Relaxed structures from a DFT study of a free-standing (112) film of 6 cation layers cut from anatase (I41/amd) TiO2; bare

They can include metastable forms, forms that only their symmetry keeps from distorting, and reference structures, such as a clean host or a free molecule. Many lattices were held, and may come from another functional. Learned potentials proposed many of the starting structures, and made any amorphous part.

A film (24 O and 12 Ti atoms), relaxed in r2SCAN+rVV10:
36
Lattice="5.3382 0 0 0 5.4615 0 0 0 27.5" pbc="T T F"
O 1.42 0.178 7.02
O 2.586 2.91 7.019
Ti 1.543 1.696 7.994
Ti 2.465 4.427 7.994
O 2.708 0.853 9.022
O 1.302 3.584 9.023
O 5.321 1.505 9.228
O 4.026 4.235 9.228
Ti 4.099 0.44 10.273
Ti 5.248 3.171 10.274
O 3.992 2.168 11.243
O 0.017 4.899 11.243
O 2.699 0.088 11.63
O 1.309 2.818 11.631
Ti 2.613 1.804 12.593
Ti 1.396 4.535 12.592
O 1.332 0.799 13.565
O 2.678 3.53 13.565
O 4 1.483 13.935
O 0.009 4.214 13.935
Ti 5.282 0.478 14.908
Ti 4.066 3.209 14.908
O 0.031 2.195 15.87
O 3.979 4.926 15.87
O 1.323 0.114 16.258
O 2.687 2.845 16.257
Ti 1.431 1.843 17.227
Ti 2.579 4.573 17.227
O 2.652 0.778 18.272
O 1.358 3.508 18.272
O 0.039 1.429 18.478
O 3.971 4.16 18.478
Ti 4.213 0.586 19.506
Ti 5.135 3.317 19.506
O 4.09 2.104 20.481
O 5.257 4.834 20.481
